Relaxed crystal structures

Zn2Sn2SbAs3 (C2), relaxed in r2SCAN+rVV10:
{"group": "C2", "cell": {"a": 13.326, "b": 5.949, "c": 5.958, "beta": 116.45}, "sites": [["Zn", "4c", 0.1314, 0, 0.8676], ["Sn", "4c", 0.1276, 0.4756, 0.3878], ["Sb", "2a", 0, 0.7673, 0], ["As", "2b", 0, 0.2098, 0.5], ["As", "4c", 0.2497, 0.7371, 0.7708]]}

K3AuSn4 (Pmmn), relaxed in r2SCAN+rVV10:
{"group": "Pmmn", "origin": 2, "cell": {"a": 6.904, "b": 12.433, "c": 6.555}, "sites": [["K", "2a", 0.25, 0.25, 0.0594], ["K", "4e", 0.25, 0.005, 0.6712], ["Au", "2b", 0.25, 0.75, 0.8157], ["Sn", "4e", 0.25, 0.6247, 0.1682], ["Sn", "4f", 0.5225, 0.25, 0.5378]]}
